Relaxed structures: amorphous Ge50Ag5Te45

A learned potential made each cell by melting and quenching, and DFT then relaxed it at 0 K.

A cell of the glass, with its volume free (Ag4Ge49Te44), relaxed in r2SCAN+rVV10:
97
Lattice="14.1693 0 0 0 14.1693 0 0 0 14.1693" pbc="T T T"
Ge 7.265 7.343 0.337
Ge 3.774 10.325 0.463
Te 9.282 9.683 0.552
Ge 9.555 4.802 0.868
Ag 12.647 0.994 1.066
Te 1.697 3.772 1.068
Ge 13.964 7.895 1.159
Te 6.054 0.82 1.438
Te 10.624 13.224 1.426
Te 6.267 4.89 1.45
Ge 11.701 9.078 1.456
Ge 6.426 12.286 1.689
Te 5.219 8.62 1.878
Ge 13.26 3.699 1.965
Ge 3.271 0.517 2.18
Ge 3.921 6.168 2.342
Ge 12.615 11.226 2.626
Te 3.829 12.005 2.587
Te 0.849 9.752 2.733
Ag 8.65 11.496 2.72
Te 0.085 13.557 2.71
Ge 13.473 6.061 2.772
Te 10.328 3.375 3.149
Ge 7.352 6.553 3.366
Te 11.239 7.319 3.446
Ge 7.239 0.574 3.839
Ge 10.122 0.654 4.362
Ge 8.434 4.588 4.524
Ge 3.977 9.037 4.482
Te 1.183 6.164 4.576
Ge 12.888 0.423 4.79
Te 4.98 6.463 4.862
Te 6.337 2.837 5.021
Ge 11.863 11.004 5.093
Ge 5.526 13.177 5.214
Ge 0.176 8.52 5.3
Te 9.526 12.124 5.275
Te 0.486 2.395 5.438
Te 6.143 10.524 5.488
Te 2.901 13.122 6.022
Ge 12.215 5.487 6.105
Te 9.058 8.371 6.411
Te 13.542 12.523 6.519
Ge 9.814 4.682 6.582
Te 9.985 1.963 6.846
Te 2.282 9.225 6.824
Ge 11.427 9.349 6.991
Te 6.927 13.693 7.445
Ge 1.54 0.78 7.541
Ge 7.278 2.211 7.507
Ge 13.617 3.875 7.478
Ge 12.866 7.418 7.569
Ge 11.395 13.239 8.012
Te 1.749 5.156 8.081
Ge 5.352 10.439 8.121
Te 5.52 7.749 8.213
Te 3.796 2.124 8.397
Te 7.964 4.995 8.508
Ge 3.056 11.737 8.498
Ge 8.142 7.588 8.737
Ge 0.968 7.696 8.741
Ge 4.697 13.818 8.944
Te 11.212 10.809 9.233
Ge 13.092 2.42 9.535
Te 7.722 11.039 9.568
Ge 12.876 14.119 9.874
Te 1.162 13.373 10.244
Te 9.477 0.358 10.317
Te 12.284 7.313 10.289
Ge 6.127 2.938 10.405
Ge 13.512 9.768 10.388
Te 11.013 3.834 10.481
Ag 2.852 5.056 10.635
Ge 4.427 7.144 10.67
Ge 8.281 8.815 10.925
Te 3.7 9.737 10.935
Te 5.717 0.319 11.339
Ge 2.997 1.756 11.293
Ge 8.615 2.734 11.3
Te 0.588 3.282 11.531
Ge 7.913 12.766 11.743
Ge 11.574 14.109 11.976
Ge 6.453 7.655 12.103
Te 8.675 5.943 12.245
Ge 10.382 8.074 12.191
Te 4.566 3.794 12.468
Ge 1.947 9.939 12.893
Ag 0.785 12.265 12.851
Ge 11.696 2.405 12.981
Te 12.71 10.692 12.951
Ge 10.357 12.017 13.205
Te 1.406 7.396 13.351
Te 5.906 11.303 13.416
Te 2.523 0.019 13.775
Ge 0.534 1.836 13.91
Te 9.135 2.287 13.89
Te 12.152 4.94 13.971

A cell of the glass, with its volume free (Ag6Ge50Te45), relaxed in r2SCAN+rVV10:
101
Lattice="14.2597 0 0 0 14.2597 0 0 0 14.2597" pbc="T T T"
Ge 11.112 11.569 0.24
Ag 10.838 0.149 0.346
Ge 8.015 9.7 0.302
Te 12.537 2.336 0.393
Te 3.964 12.279 0.399
Te 13.008 9.577 0.481
Te 5.745 8.579 0.962
Ge 0.677 3.963 1.211
Ge 6.694 12.797 1.266
Ge 13.304 12.061 1.734
Te 10.908 6.396 1.762
Te 8.68 2.843 2.236
Ge 11.252 3.797 2.163
Ge 7.586 5.367 2.232
Te 5.725 0.7 2.592
Te 9.434 9.939 2.559
Ge 3.55 13.512 2.838
Te 1.868 1.342 2.93
Te 5.002 5.382 3.008
Te 11.017 13.848 3.256
Te 2.322 9.789 3.426
Ge 8.217 12.23 3.532
Te 0.02 5.402 3.56
Ge 14.226 10.829 3.733
Ge 9.236 6.509 3.783
Te 5.755 10.894 3.767
Ge 3.688 3.023 4.117
Ge 12.575 3.376 4.285
Ag 14.052 1.094 4.883
Ge 8.963 2.805 4.872
Ge 3.227 11.881 4.858
Te 12.433 9.189 4.982
Ge 9.155 8.756 5.06
Ge 1.919 4.534 5.21
Ge 5.167 6.814 5.214
Ge 6.554 8.913 5.236
Ge 10.133 0.724 5.489
Te 10.61 4.816 5.533
Ge 11.674 11.884 5.535
Te 0.469 12.705 5.484
Te 9.034 11.489 6.193
Ge 4.738 2.249 6.34
Ge 7 3.268 6.303
Ge 2.926 6.578 6.342
Te 5.935 14.072 6.322
Te 7.23 5.831 6.603
Ge 12.189 1.054 6.85
Te 0.592 3.035 6.857
Te 1.718 8.912 7.09
Ge 8.532 14.153 7.291
Te 13.567 6.281 7.745
Te 5.547 9.294 7.728
Ge 3.369 11.184 7.736
Ge 12.591 8.832 7.845
Te 2.312 0.029 8.096
Te 10.007 7.874 8.077
Te 12.127 12.915 8.104
Ag 3.091 2.739 8.279
Te 8.234 2.526 8.531
Ge 11.022 2.605 8.488
Te 3.639 5.456 8.571
Ge 4.779 13.213 8.74
Ge 6.963 11.402 8.76
Ag 6.422 6.017 9.201
Ge 0.846 11.647 9.199
Ge 11.933 4.838 9.317
Ge 8.676 9.693 9.505
Ge 9.638 13.468 9.625
Ge 1.85 8.333 9.815
Ag 1.223 5.701 9.99
Ge 0.374 14.062 10.088
Ge 9.727 5.954 10.187
Te 13.757 9.545 10.554
Te 3.066 10.734 10.551
Te 13.82 3.574 10.729
Te 10.915 1.278 10.762
Te 10.472 11.129 10.834
Te 4.075 2.626 10.939
Ge 5.105 0.148 11.005
Ge 6.085 4.375 11.098
Te 7.251 8.015 11.053
Ge 7.513 13.893 11.117
Te 6.397 11.479 11.453
Te 10.97 7.416 12.065
Te 1.592 0.484 12.638
Te 8.146 3.583 12.634
Ge 11.984 4.259 12.63
Ge 1.716 6 12.568
Ge 4.609 8.48 12.741
Te 12.644 13.03 12.714
Ge 5.073 5.92 12.916
Ge 0.706 10.197 12.929
Ag 8.844 11.503 12.996
Ge 8.695 7.601 13.332
Ge 4.216 0.523 13.397
Te 8.221 14.238 13.723
Ge 7.304 5.655 14.011
Te 13.712 5.91 13.987
Ge 0.727 12.571 13.983
Te 2.204 8.256 14.063
Te 3.21 4.406 14.227

A cell of the glass, with its volume free (Ag4Ge50Te45), relaxed in r2SCAN+rVV10:
99
Lattice="14.199 0 0 0 14.199 0 0 0 14.199" pbc="T T T"
Ge 5.795 1.43 0.628
Te 2.01 13.574 0.738
Te 12.991 1.781 0.764
Te 9.319 13.764 0.797
Ge 2.553 7.714 0.922
Te 5.725 12.056 0.865
Te 10.095 10.379 1.173
Ge 11.507 3.947 1.338
Ge 8.121 1.801 1.523
Ge 7.117 9.066 1.561
Ge 12.965 5.99 1.923
Ge 11.011 8.05 2.036
Ge 1.821 1.764 2.093
Te 8.416 6.797 2.208
Te 13.021 12.349 2.305
Ge 11.36 0.286 2.498
Ge 4.285 2.088 2.511
Te 4.956 4.66 2.643
Te 4.757 8.506 2.728
Te 0.763 8.889 2.69
Ag 1.667 11.645 2.824
Ge 2.554 5.934 2.854
Ge 4.2 11.15 2.921
Ge 7.521 13.106 2.914
Te 0.54 4.244 3.144
Ge 8.278 10.689 3.062
Te 10.588 3.806 3.779
Ge 8.205 2.551 4.025
Ge 11.532 11.6 4.527
Ge 1.183 0.826 4.557
Te 11.642 8.854 4.636
Ge 1.7 7.354 4.744
Te 5.08 0.955 4.775
Te 9.29 0.204 4.945
Ge 8.667 6.84 5.055
Ge 9.011 9.357 5.056
Te 5.939 11.344 5.163
Te 1.723 12.589 5.523
Te 13.068 1.409 5.714
Ge 5.915 3.811 5.68
Te 14.007 6.019 6.004
Ge 2.889 1.856 6.073
Ge 13.517 11.659 6.185
Te 3.34 4.39 6.41
Te 6.35 6.589 6.392
Te 2.661 9.076 6.496
Ge 7.696 12.943 6.508
Te 9.666 11.186 6.901
Te 10.571 5.637 7.202
Ag 4.097 11.421 7.278
Ge 0.324 9.791 7.608
Ge 13.012 13.666 7.604
Te 7.256 2.571 8.014
Ge 10.714 2.701 8.095
Ge 14.009 7.395 8.219
Ge 8.013 5.468 8.347
Ge 2.827 1.034 8.444
Ge 6.5 14.197 8.448
Te 13.519 3.117 8.556
Ge 3.959 7.271 8.742
Te 6.934 9.752 8.677
Te 10.779 14.033 8.877
Ge 0.43 0.69 9.029
Ge 4.209 13.261 8.991
Ge 11.868 6.686 9.272
Te 10.974 9.145 9.351
Ge 4.382 9.723 9.364
Te 0.905 11.235 9.722
Te 3.083 3.291 9.815
Ag 5.795 4.002 9.801
Ag 12.369 11.76 9.842
Ge 7.648 7.491 9.889
Te 1.633 7.002 10.1
Te 9.807 3.756 10.466
Te 5.448 6.458 10.981
Te 7.359 13.806 11.014
Ge 8.29 11.204 11.223
Te 13.764 4.069 11.289
Ge 4.876 12.756 11.385
Te 0.424 0.248 11.624
Ge 11.53 5.582 11.583
Ge 0.772 9.384 11.72
Ge 5.014 10.239 11.763
Ge 10.937 9.094 11.997
Ge 10.05 1.6 12.123
Te 10.776 11.765 12.119
Ge 3.396 2.025 12.198
Ge 12.618 1.849 12.295
Te 8.644 7.765 12.359
Te 5.816 3.283 12.927
Te 2.861 10.174 13.205
Ge 7.076 10.127 13.33
Ge 4.293 13.99 13.569
Te 14.161 6.562 13.793
Te 13.76 10.862 13.896
Te 2.081 3.583 13.959
Te 9.358 3.567 14.025
Ge 12.44 8.608 14.02
Ge 4.268 5.245 14.11

A cell of the glass, with its volume free (Ag6Ge50Te45), relaxed in r2SCAN+rVV10:
101
Lattice="14.2304 0 0 0 14.2304 0 0 0 14.2304" pbc="T T T"
Ag 2.298 2.325 0.29
Ge 5.974 5.065 0.276
Ge 12.603 1.35 0.379
Te 1.141 5.134 0.351
Te 8.587 4.822 0.508
Te 13.161 11.992 0.624
Ge 4.742 2.916 0.898
Ge 4.781 7.287 0.92
Te 10.145 0.92 1.55
Ge 11.667 7.488 1.633
Ge 10.723 12.45 1.744
Ge 6.477 11.643 1.792
Te 9.222 8.277 2.078
Te 1.358 0.687 2.372
Ge 1.756 11.913 2.396
Ge 13.529 2.45 2.537
Te 11.761 5.059 2.74
Te 3.449 4.945 2.842
Te 4.284 12.974 2.77
Ge 8.425 3.753 2.942
Te 6.289 2.008 2.972
Ge 4.703 7.894 3.43
Te 12.879 9.18 3.422
Te 2.373 9.323 3.447
Ge 1.131 3.845 3.56
Ge 10.276 10.297 3.633
Te 6.645 9.796 3.805
Te 7.043 5.893 3.871
Ge 5.262 4.003 4.514
Ge 10.309 6.459 4.666
Ge 0.63 12.487 4.715
Ge 9.998 2.761 4.795
Te 12.19 12.747 4.765
Te 8.308 13.077 4.832
Ge 12.601 1.952 4.855
Ge 0.194 5.705 4.89
Te 2.504 2.158 5.193
Ge 5.309 12.109 5.231
Ge 12.601 7.32 5.433
Ge 0.371 0.564 5.677
Ge 3.496 10.211 5.704
Ge 8.576 1.124 6.057
Ge 4.63 7.893 6.113
Te 9.989 9.446 6.322
Te 2.381 6.232 6.387
Te 13.408 3.928 6.541
Ge 7.371 8.557 6.529
Te 9.957 4.647 6.72
Ag 7.42 5.747 6.758
Te 1.155 10.844 6.878
Ge 5.594 4.002 7.032
Ge 8.918 11.771 7.144
Te 4.496 14.146 7.069
Ge 3.134 3.81 7.277
Ge 6.431 1.667 7.356
Ge 12.137 12.903 7.557
Te 10.674 1.057 7.655
Te 6.481 10.78 7.837
Te 13.073 8.149 8.011
Te 0.107 0.409 8.328
Ag 1.414 7.496 8.732
Ge 1.601 12.456 9.077
Te 7.589 7.172 9.227
Ag 9.947 12.984 9.204
Te 4.142 7.998 9.257
Ag 13.461 3.719 9.401
Ge 12.107 6.092 9.473
Te 2.045 4.201 9.663
Ge 7.015 1.608 9.793
Te 10.12 10.142 10.033
Ge 10.067 7.457 10.097
Ge 4.009 13.021 10.133
Ge 2.75 1.586 10.29
Ge 7.407 9.763 10.313
Ge 3.508 10.388 10.328
Te 13.9 11.289 10.505
Te 7.436 13.328 10.522
Te 8.969 3.23 10.591
Ge 11.589 2.399 10.679
Ge 1.274 9.164 10.865
Ge 5.1 2.266 11.322
Te 11.587 13.977 11.347
Te 13.319 7.073 11.741
Te 5.847 4.882 11.793
Ge 4.616 7.282 11.87
Ge 0.082 4.164 12.206
Te 0.911 1.426 12.279
Te 9.263 7.249 12.576
Ge 9.197 13.926 12.557
Ag 0.602 12.768 12.696
Ge 3.819 10.384 12.785
Ge 11.707 10.77 12.829
Te 3.386 12.934 12.959
Te 11.835 3.599 13.208
Ge 8.914 2.184 13.393
Ge 11.587 8.23 13.411
Te 6.268 1.262 13.54
Ge 2.765 6.943 13.57
Te 1.556 9.291 13.764
Te 9.224 11.524 13.774
Te 5.936 9.607 14.203

A cell of the glass, with its volume free (Ag4Ge50Te45), relaxed in r2SCAN+rVV10:
99
Lattice="14.2354 0 0 0 14.2354 0 0 0 14.2354" pbc="T T T"
Ge 3.686 0.751 0.34
Ge 10.154 1.352 0.501
Te 2.229 2.99 0.72
Ge 4.535 4.382 0.733
Ge 6.344 7.551 0.834
Ge 3.383 10.958 0.868
Te 1.691 13.017 0.993
Ge 9.399 12.034 1.098
Te 7.388 1.089 1.297
Te 12.753 2.882 1.252
Ge 9.631 9.537 1.256
Te 3.863 7.059 1.522
Ge 7.005 12.356 1.94
Te 7.621 5.574 1.98
Te 11.277 6.137 2.002
Te 0.684 8.52 2.228
Ge 11.809 8.774 2.311
Te 10.928 13.807 2.382
Te 7.305 9.45 2.491
Ge 13.686 4.996 2.841
Ge 5.453 4.433 3.21
Te 4.143 10.623 3.395
Te 4.065 0.571 3.639
Ge 6.208 2.056 3.615
Ge 11.972 2.009 4.133
Te 9.406 3.361 4.102
Te 2.544 4.435 4.099
Te 0.4 0.75 4.288
Ge 2.119 9.104 4.277
Ge 5.533 12.759 4.44
Te 12.782 11.588 4.575
Ge 8.278 0.958 4.685
Te 9.563 7.366 5.213
Te 12.956 4.212 5.405
Ge 6.36 5.313 5.529
Te 8.524 11.39 5.5
Ge 0.405 10.162 5.706
Ge 3.327 7.501 5.826
Te 5.965 7.964 5.813
Ge 1.124 2.825 5.88
Te 13.716 7.756 6.063
Te 11.003 0.388 6.213
Ge 8.807 5.01 6.152
Ge 10.929 10.585 6.309
Ge 13.615 13.676 6.395
Ge 2.518 5.222 6.643
Ge 3.936 12.396 6.635
Ge 11.272 8.218 7.06
Te 6.958 0.882 7.254
Te 4.883 4.186 7.398
Ge 1.781 11.28 7.425
Te 2.976 0.359 7.72
Ge 7.802 12.617 7.692
Ge 11.081 2.214 8.105
Te 2.92 8.96 8.062
Ag 9.831 4.401 8.407
Te 11.743 11.785 8.516
Te 13.677 1.869 8.641
Ge 6.02 8.614 8.665
Te 5.614 11.434 8.667
Te 14.129 5.299 8.928
Te 8.657 9.077 9.105
Ge 1.367 13.058 9.17
Ge 9.468 12.509 9.534
Ge 1.453 7.353 9.603
Ag 8.693 6.488 9.74
Ge 7.596 1.753 9.795
Ge 11.566 5.765 9.819
Ge 11.672 8.309 9.793
Ge 13.355 13.915 10.13
Te 10.068 0.83 10.2
Ge 7.589 4.231 10.189
Ag 5.097 4.788 10.174
Te 2.883 2.829 10.452
Te 14.183 9.293 10.478
Ge 3.285 6.454 11.017
Ge 0.39 3.751 11.222
Te 2.874 12.478 11.27
Te 6.355 0.202 11.519
Ge 8.888 11.252 11.614
Te 4.169 8.871 11.867
Ge 10.827 9.598 11.921
Te 11.419 4.28 11.997
Ag 6.542 10.37 11.957
Ge 2.622 0.848 12.204
Ge 13.195 7.46 12.429
Te 14.169 0.701 12.521
Ge 6.682 7.656 12.563
Ge 5.761 5.217 12.663
Te 8.071 3.852 12.793
Te 1.338 5.943 12.838
Ge 0.568 12.241 12.857
Te 10.183 13.107 13.112
Ge 5.944 2.095 13.43
Te 9.417 7.892 13.367
Te 5.526 12.067 13.957
Ge 12.763 5.261 14.123
Te 12.784 9.696 14.088
Ge 2.33 8.77 14.194

A cell of the glass, with its volume free (Ag6Ge50Te45), relaxed in r2SCAN+rVV10:
101
Lattice="14.402 0 0 0 14.402 0 0 0 14.402" pbc="T T T"
Te 6.002 3.528 0.08
Ge 8.262 10.08 0.167
Te 11.474 0.424 0.409
Ge 13.234 2.566 0.439
Ag 5.69 11.362 0.794
Te 6.137 8.484 1.009
Te 10.309 8.492 1.139
Ge 2.113 7.18 1.193
Te 7.306 13.974 1.193
Ag 9.335 5.857 1.27
Ag 10.049 3.127 1.557
Te 13.926 8.006 1.635
Te 2.253 1.838 1.763
Ge 0.565 3.981 1.882
Ge 6.268 1.803 2.074
Ge 14.225 11.146 2.496
Ge 2.954 9.686 2.635
Te 3.931 12.186 2.772
Te 5.369 4.991 3.216
Ge 4.205 2.622 3.259
Te 8.504 2.119 3.499
Ge 6.851 8.375 3.53
Ge 8.399 6.331 3.579
Ge 10.371 9.574 3.567
Te 8.046 10.776 3.623
Te 1.563 6.053 3.67
Te 0.334 13.768 3.808
Ge 12.255 11.103 4.101
Ge 4.571 8.717 4.313
Te 12.718 2.622 4.389
Te 10.769 13.302 4.454
Te 1.057 9.82 4.612
Te 12.237 6.32 4.693
Ge 3.886 6.411 4.829
Ge 8.69 4.3 4.942
Ge 10.03 7.616 4.945
Ge 1.737 12.27 5.49
Ge 4.302 12.469 5.516
Te 3.617 1.638 5.586
Ge 12.871 0.224 5.664
Ge 11.063 4.205 5.747
Te 4.322 9.89 6.618
Ge 12.561 10.965 6.623
Ge 9.636 1.03 6.724
Ge 7.773 11.296 6.697
Te 7.244 14.055 6.654
Ge 10.277 11.984 6.831
Ge 7.286 3.9 6.889
Ge 4.924 3.286 7.097
Ge 4.184 5.639 7.166
Te 0.855 5.896 7.15
Te 9.715 8.357 7.447
Ge 0.259 12.183 7.475
Ge 0.973 3.105 7.551
Te 6.713 6.382 7.706
Ge 12.297 8.84 7.932
Ge 10.959 4.738 8.238
Ge 12.91 6.412 8.225
Te 12.778 2.763 8.601
Te 4.086 13.363 8.637
Te 8.663 2.6 8.707
Te 10.599 13.803 8.707
Te 1.409 10.21 8.824
Ge 2.677 6.187 9.172
Te 0.314 14.158 9.25
Ge 4.994 3.018 9.535
Ge 4.94 10.845 9.483
Ge 7.881 13.885 9.539
Te 7.595 11.197 9.555
Te 2.365 3.52 9.949
Ge 5.516 0.657 10.127
Ag 5.945 5.374 10.176
Te 11.806 9.812 10.388
Te 13.776 6.205 10.807
Ge 2.401 13.004 10.841
Ge 14.317 10.761 10.905
Ge 12.6 3.769 11.007
Ge 5.923 8.513 11.102
Te 8.486 4.658 11.577
Ge 11.641 7.486 11.99
Ge 12.087 0.218 12.066
Te 8.43 8.569 12.215
Te 8.844 13.277 12.181
Te 3.96 0.475 12.287
Te 14.204 2.034 12.312
Ge 10.528 3.071 12.312
Ge 7.12 2.385 12.355
Te 1.144 8.981 12.427
Te 4.821 10.871 12.39
Ge 13.627 12.606 12.525
Te 5.097 6.412 12.569
Ag 6.158 13.264 13.068
Ge 7.635 6.36 13.669
Ge 13.166 8.732 13.665
Ge 8.896 0.962 13.769
Ag 3.353 2.937 13.756
Te 1.416 5.016 13.919
Te 12.066 11.114 14.02
Te 1.361 13.043 13.957
Ge 2.587 10.622 14.151
Te 11.536 4.667 14.263
